Relaxed point defects in Ca6Sn2O (Fm-3m)

Each is one defect in a periodic cell, named by the atoms that it adds and removes. Nearby atoms may have rearranged, and its site needn't be the most stable one. Unless it was free, the lattice is the bulk crystal's, which may come from another functional.

One interstitial H atom (Ca24HO4Sn8), relaxed in r2SCAN with the lattice free:
37
Lattice="0 0 -9.8127 9.8127 0 0 0 -9.8127 0" pbc="T T T"
Ca 4.877 -4.94 -7.45
Ca 9.783 -0.034 -7.45
Sn 2.442 -7.412 -7.417
Sn 7.312 -7.412 -7.417
Sn 2.442 -2.469 -7.417
Sn 7.312 -2.469 -7.417
Ca 9.783 -4.94 -7.349
Ca 4.877 -0.034 -7.312
Ca 4.877 -7.445 -4.945
Ca 9.783 -7.344 -4.945
Ca 2.374 -4.94 -4.945
Ca 7.379 -4.94 -4.945
O 9.783 -4.94 -4.945
Ca 9.783 -2.537 -4.945
Ca 4.877 -2.436 -4.945
Ca 2.475 -0.034 -4.945
O 4.877 -0.034 -4.945
Ca 7.278 -0.034 -4.945
Ca 4.877 -0.034 -2.579
Sn 2.442 -7.412 -2.474
Sn 7.312 -7.412 -2.474
Ca 9.783 -4.94 -2.541
Sn 2.442 -2.469 -2.474
Sn 7.312 -2.469 -2.474
Ca 4.877 -4.94 -2.441
Ca 9.783 -0.034 -2.441
Ca 9.783 -7.445 -0.039
Ca 4.877 -7.307 -0.039
Ca 2.475 -4.94 -0.039
O 4.877 -4.94 -0.039
Ca 7.278 -4.94 -0.039
Ca 4.877 -2.574 -0.039
Ca 9.783 -2.436 -0.039
Ca 2.337 -0.034 -0.039
H 4.877 -0.034 -0.039
Ca 7.417 -0.034 -0.039
O 9.783 -0.034 -0.039

In in place of one Sn atom (Ca36InO6Sn11, charge -1), relaxed in r2SCAN:
54
Lattice="9.8309 -4.9154 4.9154 9.8309 4.9154 -4.9154 4.9154 9.8309 4.9154" pbc="T T T"
Ca 9.899 4.927 -2.513
In 12.286 7.372 -2.464
Ca 12.236 9.849 -0.065
Ca 17.261 -0.036 0.036
Ca 2.412 0.063 -0.023
Ca 9.791 2.407 -0.011
Ca 4.942 2.509 0.016
Ca 14.783 2.519 -0.005
Ca 12.34 4.897 0.008
O 14.754 4.911 -0.002
Ca 7.323 4.956 -0.042
Ca 17.15 4.961 -0.047
Ca 14.686 7.321 -0.036
Ca 9.9 7.427 -0.023
Ca 14.797 12.344 0.003
Ca 9.875 -0.007 2.401
Sn 7.404 2.461 2.447
Ca 4.937 4.888 2.4
Ca 14.78 4.909 2.391
Ca 9.874 9.82 2.401
Ca 19.698 9.825 2.397
Sn 17.213 12.26 2.447
Ca 4.855 0.031 2.503
Ca 14.702 0.002 2.512
Sn 12.292 2.451 2.456
Sn 17.178 2.458 2.45
Ca 9.796 4.923 2.504
Ca 19.645 4.895 2.508
Sn 7.366 7.372 2.452
Sn 12.302 7.376 2.479
Sn 17.203 7.365 2.457
Ca 14.704 9.838 2.503
Sn 12.285 12.289 2.45
Ca 9.807 -2.512 4.928
O 14.756 0.006 4.903
Ca 14.699 2.397 4.908
Ca 9.877 2.513 4.91
Ca 7.423 4.869 4.944
O 9.833 4.921 4.909
Ca 17.257 4.868 4.943
O 19.654 4.921 4.921
Ca 12.234 4.96 4.876
Ca 9.783 7.326 4.908
Ca 19.625 7.315 4.904
Ca 14.791 7.429 4.914
O 14.748 9.831 4.91
Ca 17.15 9.87 4.867
Ca 12.339 -0.074 4.976
Ca 12.337 9.791 4.953
Sn 17.205 7.374 7.332
Sn 12.292 2.49 7.365
Ca 14.713 4.929 7.427
Sn 12.287 7.369 7.374
O 14.742 4.908 9.821

In in place of one Sn atom (Ca36InO6Sn11, atomic moments summing to 0.3 μB), relaxed in r2SCAN:
54
Lattice="9.8309 -4.9154 4.9154 9.8309 4.9154 -4.9154 4.9154 9.8309 4.9154" pbc="T T T"
Ca 9.876 4.907 -2.559
Sn 7.381 2.473 -2.462
In 12.27 7.348 -2.447
Ca 7.295 4.964 -0.054
Ca 17.162 4.96 -0.05
Ca 9.797 2.389 -0.025
Ca 4.939 2.504 -0.015
Ca 14.792 2.518 -0.013
Ca 12.379 4.885 0.01
O 14.775 4.916 -0.012
Ca 14.71 7.327 -0.022
Ca 9.879 7.465 -0.009
Ca 12.24 9.872 -0.048
Ca 14.788 12.347 -0.019
Ca 9.866 -0.009 2.387
Sn 7.388 2.487 2.417
Sn 12.282 2.458 2.442
Sn 17.211 2.457 2.444
Ca 4.931 4.915 2.396
Ca 14.788 4.912 2.386
Sn 7.379 7.364 2.43
Sn 12.292 7.374 2.447
Sn 17.205 7.371 2.444
Ca 9.864 9.834 2.392
Ca 19.695 9.828 2.393
Sn 17.205 12.282 2.444
Ca 4.882 0.012 2.493
Ca 14.709 0.007 2.497
Ca 9.804 4.931 2.519
Ca 19.639 4.923 2.5
Ca 14.716 9.842 2.494
Ca 9.801 -2.51 4.897
Ca 12.325 -0.045 4.945
O 14.738 0.001 4.9
Ca 14.704 2.403 4.898
Ca 9.87 2.517 4.908
Ca 7.422 4.88 4.937
O 9.832 4.922 4.905
Ca 17.258 4.889 4.932
O 19.661 4.94 4.911
Ca 12.238 4.96 4.871
Ca 9.794 7.325 4.898
Ca 19.625 7.333 4.894
Ca 14.789 7.429 4.902
Ca 12.339 9.792 4.935
O 14.75 9.833 4.899
Ca 22.176 9.798 4.922
Ca 7.328 9.872 4.867
Ca 17.157 9.868 4.862
Sn 17.213 7.384 7.339
Sn 12.298 2.48 7.351
Ca 14.717 4.931 7.402
Sn 12.288 7.373 7.364
O 14.747 4.913 9.796

One interstitial H atom (Ca36HO6Sn12, charge -1), loosely relaxed in r2SCAN:
55
Lattice="9.8309 -4.9154 4.9154 9.8309 4.9154 -4.9154 4.9154 9.8309 4.9154" pbc="T T T"
Ca 9.848 4.877 -2.484
Sn 12.295 7.37 -2.47
H 8.936 4.056 -0.889
Ca 2.395 0.041 -0.034
Ca 12.223 0.06 -0.023
Ca 9.765 2.45 -0.004
Ca 4.976 2.511 -0.04
Ca 14.794 2.516 -0.007
O 14.756 4.921 -0.001
Ca 7.365 4.952 -0.04
Ca 17.147 4.958 -0.039
Ca 14.7 7.33 0.014
Ca 9.903 7.43 -0.007
Ca 12.229 9.872 -0.048
Ca 14.772 12.344 -0.005
Ca 12.346 4.89 0.058
Sn 12.182 12.172 2.344
Ca 9.859 -0.008 2.39
Sn 17.193 2.458 2.447
Ca 4.95 4.885 2.382
Ca 14.784 4.899 2.408
Sn 17.202 7.365 2.446
Ca 9.861 9.802 2.384
Ca 19.687 9.813 2.402
Ca 4.871 0.022 2.511
Ca 14.717 -0.004 2.514
Sn 7.37 2.448 2.465
Sn 12.296 2.451 2.467
Ca 19.614 4.913 2.503
Ca 9.814 4.952 2.525
Sn 7.352 7.374 2.467
Sn 12.32 7.373 2.484
Ca 14.69 9.856 2.517
Sn 17.208 12.283 2.454
Ca 9.763 -2.533 4.924
Ca 12.335 -0.064 4.936
O 14.722 -0.009 4.907
Ca 14.689 2.382 4.916
Ca 9.878 2.512 4.903
Ca 17.244 4.845 4.941
Ca 7.416 4.878 4.94
O 9.825 4.919 4.927
O 19.625 4.892 4.882
Ca 12.239 4.959 4.891
Ca 9.779 7.322 4.94
Ca 19.592 7.299 4.923
Ca 14.797 7.44 4.904
Ca 12.337 9.79 4.919
O 14.744 9.824 4.919
Ca 22.158 9.757 4.956
Sn 12.272 2.449 7.354
Ca 14.7 4.914 7.43
Sn 12.285 7.372 7.371
Sn 17.183 7.36 7.369
O 14.723 4.909 9.808

One interstitial H atom (Ca78HO13Sn26, charge +1), relaxed in r2SCAN:
118
Lattice="14.7463 0 -4.9154 4.9154 -14.7463 0 0 4.9154 -14.7463" pbc="T T T"
Ca 14.775 -4.915 -17.254
Ca 9.858 -0.008 -17.255
Ca 14.727 -9.827 -17.156
Sn 12.267 -7.401 -17.185
Sn 17.202 -7.37 -17.201
Sn 12.282 -2.46 -17.203
Ca 14.719 -0.001 -17.155
Sn 12.292 2.453 -17.207
Ca 7.281 -9.804 -14.772
Ca 17.154 -9.803 -14.772
Ca 12.24 -4.881 -14.771
Ca 7.326 0.018 -14.774
O 14.753 0.005 -14.753
Ca 12.382 -9.855 -14.721
H 9.831 -9.83 -14.747
O 14.742 -9.831 -14.747
Ca 4.875 -7.424 -14.745
Ca 14.727 -7.424 -14.744
Ca 9.857 -7.283 -14.75
Ca 7.425 -4.935 -14.72
O 9.831 -4.924 -14.748
Ca 17.262 -4.945 -14.719
Ca 9.806 -2.513 -14.745
Ca 4.943 -2.404 -14.748
Ca 14.78 -2.402 -14.748
Ca 2.511 -0.037 -14.722
O 4.918 0.007 -14.746
Ca 12.346 -0.031 -14.723
Ca 4.89 2.366 -14.746
Ca 14.716 2.405 -14.744
Ca 9.869 2.51 -14.749
O 0.007 4.915 -14.746
Ca 4.935 -9.836 -12.337
Ca 14.784 -9.83 -12.337
Sn 7.401 -7.399 -12.316
Sn 12.26 -7.393 -12.311
Sn 17.206 -7.375 -12.29
Ca 9.859 -4.912 -12.338
Sn 2.463 -2.457 -12.291
Sn 7.368 -2.456 -12.288
Sn 12.292 -2.462 -12.292
Ca 4.943 -0.01 -12.337
Ca 14.773 -0.002 -12.344
Sn 2.482 2.485 -12.31
Sn 7.354 2.48 -12.315
Sn 12.282 2.459 -12.288
Ca 9.805 -9.828 -12.199
Ca 4.887 -4.909 -12.238
Ca 14.722 -4.91 -12.235
Ca 9.802 0.003 -12.24
Ca 12.239 -9.801 -9.851
Ca 7.321 -4.887 -9.856
Ca 2.406 0.029 -9.858
Ca 12.231 0.029 -9.863
Ca 14.717 -12.341 -9.831
Ca 7.426 -9.856 -9.796
Ca 17.26 -9.86 -9.799
O 9.833 -9.831 -9.838
Ca 9.803 -7.424 -9.821
Ca 4.943 -7.322 -9.834
Ca 14.778 -7.32 -9.828
O 4.922 -4.922 -9.837
Ca 12.342 -4.94 -9.803
O 14.746 -4.915 -9.83
Ca 4.886 -2.515 -9.828
Ca 14.712 -2.511 -9.831
Ca 9.859 -2.4 -9.834
Ca 7.426 -0.031 -9.799
O 9.825 0.006 -9.837
Ca 4.944 2.508 -9.821
Sn 7.377 -12.291 -7.377
Sn 12.283 -12.288 -7.371
Sn 17.209 -12.29 -7.376
Ca 9.86 -9.831 -7.424
Sn 7.368 -7.373 -7.375
Sn 12.293 -7.374 -7.378
Sn 17.199 -7.367 -7.37
Ca 4.944 -4.924 -7.429
Ca 14.77 -4.92 -7.425
Sn 2.453 -2.456 -7.368
Sn 7.378 -2.458 -7.374
Sn 12.287 -2.456 -7.373
Ca 9.861 0 -7.428
Ca 4.885 -9.829 -7.318
Ca 14.717 -9.83 -7.317
Ca 9.801 -4.907 -7.32
Ca 4.884 -0.004 -7.322
Ca 14.706 0.003 -7.324
Ca 7.322 0.026 -4.952
Ca 9.799 -12.342 -4.926
Ca 4.94 -12.236 -4.917
Ca 14.78 -12.237 -4.919
Ca 12.34 -9.862 -4.889
O 4.921 -9.837 -4.909
Ca 7.32 -9.803 -4.946
O 14.74 -9.837 -4.909
Ca 17.147 -9.798 -4.941
Ca 4.887 -7.43 -4.915
Ca 14.71 -7.43 -4.913
Ca 9.859 -7.316 -4.921
Ca 2.404 -4.889 -4.945
Ca 7.426 -4.943 -4.893
O 9.825 -4.909 -4.911
Ca 12.232 -4.887 -4.942
Ca 9.803 -2.51 -4.916
Ca 4.942 -2.408 -4.925
Ca 14.768 -2.409 -4.919
Ca 2.507 -0.03 -4.895
O 4.914 -0.001 -4.909
Ca 12.343 -0.031 -4.89
Ca 4.941 -9.831 -2.507
Sn 7.378 -7.375 -2.46
Ca 4.94 -0.005 -2.547
Sn 7.391 -12.312 -2.431
Ca 9.804 -9.819 -2.411
Ca 4.887 -4.921 -2.409
Sn 2.487 -2.435 -2.433
Sn 7.346 -2.431 -2.433
